Relaxed structures: Ti6NO2

One point defect at a time was put into Ti6NO2: O vacancy; O interstitial; B interstitial. The perfect cell has 27 atoms. Its lattice was held, and the atoms relaxed.

Ti6NO2 (P-31m), relaxed in PBEsol:
{"group": "P-31m", "cell": {"a": 5.102, "c": 4.729}, "sites": [["N", "1b", 0, 0, 0.5], ["O", "2c", "1/3", "2/3", 0], ["Ti", "6k", 0, 0.3313, 0.2548]]}

A neutral O vacancy in Ti6NO2 (P-31m), 27-atom cell, relaxed in r2SCAN:
{"group": "R32", "cell": {"a": 8.899, "c": 14.302}, "sites": [["N", "9d", 0, 0.6684, 0], ["O", "6c", 0, 0, 0.1656], ["O", "9e", 0, 0.3353, 0.5], ["Ti", "18f", 0.1048, 0.5522, 0.0813], ["Ti", "18f", 0.1079, 0.8854, 0.7484], ["Ti", "18f", 0.1093, 0.5546, 0.7482]]}

A neutral O vacancy in Ti6NO2 (P-31m), 27-atom cell, relaxed in PBEsol:
{"group": "R32", "cell": {"a": 8.837, "c": 14.188}, "sites": [["N", "9d", 0, 0.6686, 0], ["O", "6c", 0, 0, 0.166], ["O", "9e", 0, 0.334, 0.5], ["Ti", "18f", 0.1058, 0.5531, 0.0814], ["Ti", "18f", 0.1089, 0.8862, 0.7487], ["Ti", "18f", 0.1093, 0.5548, 0.7488]]}

A neutral O interstitial in Ti6NO2 (P-31m), 27-atom cell, relaxed in r2SCAN:
{"group": "R32", "cell": {"a": 8.899, "c": 14.302}, "sites": [["N", "9d", 0, 0.6701, 0], ["O", "3a", 0, 0, 0], ["O", "3b", 0, 0, 0.5], ["O", "6c", 0, 0, 0.1726], ["O", "9e", 0, 0.3309, 0.5], ["Ti", "18f", 0.1088, 0.8866, 0.4139], ["Ti", "18f", 0.1096, 0.888, 0.0835], ["Ti", "18f", 0.1102, 0.5557, 0.4142]]}

A neutral O interstitial in Ti6NO2 (P-31m), 27-atom cell, relaxed in PBEsol:
{"group": "R32", "cell": {"a": 8.837, "c": 14.188}, "sites": [["N", "9d", 0, 0.6694, 0], ["O", "3a", 0, 0, 0], ["O", "3b", 0, 0, 0.5], ["O", "6c", 0, 0, 0.173], ["O", "9e", 0, 0.3313, 0.5], ["Ti", "18f", 0.109, 0.8867, 0.4145], ["Ti", "18f", 0.1091, 0.888, 0.0839], ["Ti", "18f", 0.11, 0.5553, 0.4144]]}

A neutral B interstitial in Ti6NO2 (P-31m), 27-atom cell, relaxed in r2SCAN:
{"group": "R-3m", "cell": {"a": 8.899, "c": 14.302}, "sites": [["B", "3a", 0, 0, 0], ["N", "3b", 0, 0, 0.5], ["N", "6c", 0, 0, 0.1739], ["O", "18f", 0, 0.3331, 0], ["Ti", "18h", 0.11, 0.22, 0.5802], ["Ti", "18h", 0.1106, 0.2213, 0.2501], ["Ti", "18h", 0.1109, 0.2218, 0.9136]]}

A neutral B interstitial in Ti6NO2 (P-31m), 27-atom cell, relaxed in PBEsol:
{"group": "R-3m", "cell": {"a": 8.837, "c": 14.188}, "sites": [["B", "3a", 0, 0, 0], ["N", "3b", 0, 0, 0.5], ["N", "6c", 0, 0, 0.1729], ["O", "18f", 0, 0.3332, 0], ["Ti", "18h", 0.11, 0.22, 0.5807], ["Ti", "18h", 0.1105, 0.5552, 0.5806], ["Ti", "18h", 0.1106, 0.2212, 0.2504]]}
